Relaxed surfaces of MgCu4Y (F-43m)

Miller indices refer to the conventional cell with roughly a = 7.2 Å. A slab's termination, or an adsorbate's site, needn't be the most stable one. Unless it was free, the lattice is the bulk crystal's, which may come from another functional.

A (111) slab (16 Cu, 4 Mg and 4 Y atoms), relaxed in r2SCAN with the first 8 atoms held:
24
Lattice="5.0688 0 0 -2.5344 4.3897 0 0 0 30.297" pbc="T T F"
Cu 2.534 1.463 12.323
Mg 0 2.926 12.823
Cu 1.281 0.74 14.37
Cu 3.788 0.74 14.37
Cu 2.534 2.911 14.37
Y 0 2.926 15.927
Cu 0 0 16.461
Mg 2.534 1.463 16.962
Y 2.534 1.463 7.657
Cu 0 2.926 8.233
Mg 0 0 8.731
Cu -1.265 2.196 10.225
Cu 1.265 2.196 10.225
Cu 0 4.388 10.225
Y 0 0 11.812
Cu 0 1.446 18.498
Cu -1.283 3.667 18.498
Cu 1.283 3.667 18.498
Y 2.534 1.463 20.036
Cu 0 2.926 20.548
Mg 0 0 21.417
Cu 2.534 0.018 22.487
Cu 1.283 2.186 22.487
Cu 3.786 2.186 22.487

A (111) slab (32 Cu, 8 Mg and 8 Y atoms), relaxed in r2SCAN with the first 22 atoms held:
48
Lattice="5.0688 0 0 0 8.7794 0 0 0 31.8546" pbc="T T F"
Cu 1.281 0.74 13.335
Cu 3.788 0.74 13.335
Cu 2.534 2.911 13.335
Cu 1.254 5.129 13.335
Cu 3.815 5.129 13.335
Cu 0 7.3 13.335
Y 0 2.926 14.893
Y 2.534 7.316 14.893
Cu 0 0 15.427
Cu 2.534 4.39 15.427
Mg 2.534 1.463 15.927
Mg 0 5.853 15.927
Cu 0 1.447 17.474
Cu 1.281 3.666 17.474
Cu 3.788 3.666 17.474
Cu 2.534 5.837 17.474
Cu 1.254 8.056 17.474
Cu 3.815 8.056 17.474
Y 2.534 1.463 19.031
Y 0 5.853 19.031
Cu 0 2.926 19.565
Cu 2.534 7.316 19.565
Mg 0 0.004 7.848
Cu 2.534 -0.001 9.198
Cu 1.232 2.152 9.27
Cu 3.837 2.152 9.27
Cu 0 4.368 9.307
Cu 1.256 6.648 9.271
Cu 3.813 6.648 9.271
Y 2.534 4.389 10.682
Y 0 0.007 10.813
Cu 2.534 1.47 11.315
Cu 0 5.85 11.313
Mg 0 2.95 11.803
Mg 2.534 7.295 11.802
Mg 2.534 4.402 20.134
Mg 0 8.771 20.103
Cu 2.534 8.753 21.538
Cu 1.25 2.239 21.599
Cu 3.819 2.239 21.599
Cu 1.295 6.585 21.626
Cu 3.774 6.585 21.626
Cu 0 4.38 21.663
Y 0 0.165 23.228
Y 2.534 4.26 23.269
Cu 2.534 1.306 23.537
Cu 0 6.055 23.611
Mg 2.534 7.306 24.208

A (311) slab (20 Cu, 5 Mg and 5 Y atoms), relaxed in r2SCAN with the first 11 atoms held:
30
Lattice="5.0688 0 0 -2.5344 8.4057 0 0 0 25.2991" pbc="T T F"
Cu 2.534 5.333 11.165
Mg 2.534 0.764 11.973
Cu 1.281 3.443 12.234
Cu 3.788 3.443 12.234
Cu 2.534 7.65 12.257
Y 0 6.113 12.513
Cu 0 1.512 13.326
Mg 2.534 5.349 14.134
Cu 0 3.829 14.419
Cu -1.281 8.028 14.395
Cu 1.281 8.028 14.395
Mg 0 0.14 7.642
Cu 1.222 2.637 8.097
Cu 3.847 2.637 8.097
Y 2.534 5.337 8.105
Cu 0 6.9 8.056
Cu 2.534 0.742 8.997
Mg 0 4.595 9.791
Cu 2.534 3.119 10.11
Cu -1.275 7.235 10.078
Cu 1.275 7.235 10.078
Y 0 1.51 10.39
Y 2.534 2.262 14.684
Cu 0 6.147 15.528
Cu 2.534 0.061 16.519
Mg 0 1.705 16.548
Cu -1.277 4.249 16.457
Cu 1.277 4.249 16.457
Y 2.534 6.87 16.854
Cu 2.534 2.338 17.383

A (100) slab (32 Cu, 8 Mg and 8 Y atoms), relaxed in r2SCAN with the first 20 atoms held:
48
Lattice="5.0688 0 0 0 10.1376 0 0 0 29.6367" pbc="T T F"
Y 2.534 0 12.121
Y 2.534 5.069 12.121
Cu 0 1.281 13.007
Cu 0 3.788 13.007
Cu 0 6.35 13.007
Cu 0 8.857 13.007
Mg 2.534 2.534 13.913
Mg 2.534 7.603 13.913
Cu 1.281 0 14.818
Cu 3.788 0 14.818
Cu 1.281 5.069 14.818
Cu 3.788 5.069 14.818
Y 0 2.534 15.705
Y 0 7.603 15.705
Cu 2.534 1.254 16.591
Cu 2.534 3.815 16.591
Cu 2.534 6.322 16.591
Cu 2.534 8.884 16.591
Mg 0 0 17.497
Mg 0 5.069 17.497
Cu 1.238 5.069 7.887
Cu 3.831 5.069 7.887
Y 0 2.508 8.487
Y 0 7.63 8.487
Cu 2.534 3.732 9.441
Cu 2.534 6.406 9.441
Cu 2.534 1.211 9.48
Cu 2.534 8.926 9.48
Mg 0 5.069 10.323
Mg 0 0 10.354
Cu 1.231 2.531 11.209
Cu 3.837 2.531 11.209
Cu 1.231 7.607 11.209
Cu 3.837 7.607 11.209
Cu 1.261 2.541 18.388
Cu 3.808 2.541 18.388
Cu 1.261 7.596 18.388
Cu 3.808 7.596 18.388
Y 2.534 0 19.257
Y 2.534 5.069 19.277
Cu 0 3.818 20.113
Cu 0 6.32 20.113
Cu 0 1.358 20.171
Cu 0 8.779 20.171
Mg 2.534 2.434 21.158
Mg 2.534 7.704 21.158
Cu 1.3 0 21.735
Cu 3.769 0 21.735

A (331) slab (28 Cu, 7 Mg and 7 Y atoms), relaxed in r2SCAN with the first 15 atoms held:
42
Lattice="5.0688 0 0 2.5344 11.0472 0 0 0 26.5951" pbc="T T F"
Cu 1.281 5.533 11.554
Cu 3.788 5.533 11.554
Cu 5.069 11.041 11.571
Y 2.534 2.907 12.172
Cu 2.534 7.546 12.367
Mg 5.069 1.163 12.584
Cu 5.069 4.064 13.216
Cu 3.815 9.603 13.198
Cu 6.322 9.603 13.198
Y 5.069 6.977 13.817
Cu 2.534 0.569 14.011
Mg 2.534 5.233 14.228
Cu 1.254 2.626 14.843
Cu 3.815 2.626 14.843
Cu 2.534 8.134 14.86
Mg 5.069 0.08 7.84
Cu 5.069 2.904 8.469
Cu 3.786 8.524 8.468
Cu 6.352 8.524 8.468
Y 5.069 5.805 8.864
Mg 2.534 3.749 9.086
Cu 5.069 10.499 9.093
Cu 1.264 1.423 9.935
Cu 3.805 1.423 9.935
Cu 2.534 6.885 9.883
Y 2.534 9.865 10.588
Cu 5.069 3.485 10.765
Mg 5.069 8.09 10.944
Y 5.069 0.036 15.447
Cu 5.069 4.615 15.608
Mg 5.069 9.287 15.866
Cu 2.534 1.153 16.457
Cu 3.784 6.684 16.466
Cu 6.354 6.684 16.466
Y 2.534 4.088 17.2
Cu 2.534 8.64 17.292
Mg 5.069 2.187 17.944
Cu 5.069 5.134 17.957
Cu 3.806 10.618 18.004
Cu 6.332 10.618 18.004
Y 5.069 7.992 18.649
Cu 2.534 1.542 18.75

A (110) slab (20 Cu, 5 Mg and 5 Y atoms), relaxed in r2SCAN with the first 12 atoms held:
30
Lattice="5.0688 0 0 0 7.1684 0 0 0 26.7185" pbc="T T F"
Cu 1.254 0.906 11.465
Cu 3.815 0.906 11.465
Mg 2.534 3.584 11.465
Y 0 5.376 11.465
Cu 0 2.678 12.719
Cu 2.534 6.263 12.746
Mg 0 0 14
Y 2.534 1.792 14
Cu 1.281 4.49 14
Cu 3.788 4.49 14
Cu 0 2.678 15.281
Cu 2.534 6.263 15.253
Cu 0 2.563 7.866
Cu 2.534 6.151 7.858
Mg 0 6.926 8.511
Y 2.534 1.716 8.894
Cu 1.267 4.412 8.989
Cu 3.801 4.412 8.989
Cu 2.534 6.237 10.22
Cu 0 2.644 10.261
Cu 1.27 0.937 16.547
Cu 3.799 0.937 16.547
Mg 2.534 3.582 16.51
Y 0 5.412 16.483
Cu 0 2.632 17.864
Cu 2.534 6.375 17.899
Cu 1.268 4.522 18.839
Cu 3.801 4.522 18.839
Mg 0 7.006 19.05
Y 2.534 1.863 19.053

A (211) slab (32 Cu, 8 Mg and 8 Y atoms), relaxed in r2SCAN with the first 18 atoms held:
48
Lattice="5.0688 0 0 0 12.416 0 0 0 26.298" pbc="T T F"
Mg 0 0 11.316
Cu 0 4.639 11.316
Y 0 9.312 11.316
Cu 2.534 10.87 11.332
Cu 1.254 2.592 12.04
Cu 3.815 2.592 12.04
Cu 2.534 0.501 12.779
Y 2.534 5.173 12.779
Cu 0 6.731 12.795
Mg 2.534 8.277 12.779
Cu 1.281 10.87 13.503
Cu 3.788 10.87 13.503
Y 0 1.035 14.242
Mg 0 4.139 14.242
Cu 0 8.778 14.242
Cu 2.534 2.592 14.258
Cu 1.254 6.731 14.966
Cu 3.815 6.731 14.966
Cu 1.296 2.565 7.852
Cu 3.773 2.565 7.852
Y 0 5.206 8.321
Mg 0 8.45 8.367
Cu 0 0.51 8.54
Cu 2.534 6.739 8.534
Cu 1.23 10.857 9.19
Cu 3.839 10.857 9.19
Mg 2.534 4.154 9.844
Cu 2.534 8.817 9.805
Y 2.534 1.006 9.862
Cu 0 2.642 9.905
Cu 1.261 6.722 10.579
Cu 3.808 6.722 10.579
Mg 2.534 0.003 15.717
Cu 2.534 4.646 15.708
Y 2.534 9.281 15.704
Cu 0 10.892 15.667
Cu 1.298 2.566 16.425
Cu 3.771 2.566 16.425
Y 0 5.201 17.142
Cu 0 0.505 17.219
Cu 2.534 6.702 17.203
Mg 0 8.419 17.467
Cu 1.271 10.898 17.784
Cu 3.798 10.898 17.784
Cu 2.534 8.846 18.369
Cu 0 2.662 18.511
Y 2.534 0.958 18.674
Mg 2.534 4.107 18.653

A (210) slab (28 Cu, 7 Mg and 7 Y atoms), relaxed in r2SCAN with the first 16 atoms held:
42
Lattice="7.1684 0 0 -3.5842 8.0145 0 0 0 26.5376" pbc="T T F"
Mg 3.584 3.206 11.261
Cu -2.678 6.007 11.649
Cu 6.263 1.991 11.666
Y 1.792 0.801 12.062
Cu 0.906 3.611 12.476
Cu 2.678 7.627 12.459
Mg 0 6.412 12.864
Cu 4.49 1.198 13.251
Cu 2.678 5.196 13.269
Y -1.792 4.007 13.665
Cu 2.678 2.818 14.062
Cu -2.678 6.817 14.079
Mg 0 1.603 14.467
Cu 2.678 0.388 14.872
Cu 0.906 4.404 14.854
Y 1.792 7.213 15.268
Cu 2.586 5.913 7.933
Mg -0.032 5.093 8.136
Cu 0.993 7.596 8.644
Cu 2.651 3.602 8.675
Y 5.356 2.376 8.858
Cu 4.529 5.151 9.274
Cu 2.718 1.219 9.364
Mg -3.342 7.921 9.383
Cu 0.842 2.704 9.998
Cu -0.91 6.81 10.092
Y 1.829 5.639 10.513
Cu -0.89 4.387 10.839
Cu 4.501 0.441 10.913
Cu 4.485 1.981 15.626
Cu -0.924 6.002 15.646
Mg 3.588 4.786 16.067
Cu -2.644 7.565 16.407
Cu -0.838 3.584 16.464
Y 1.772 2.437 17.004
Cu 0.894 5.302 17.206
Cu 6.296 1.173 17.265
Mg 3.783 0.068 17.941
Cu 4.546 2.778 17.853
Cu 2.72 6.727 17.896
Y -1.684 5.481 18.418
Cu 1.038 0.178 18.666
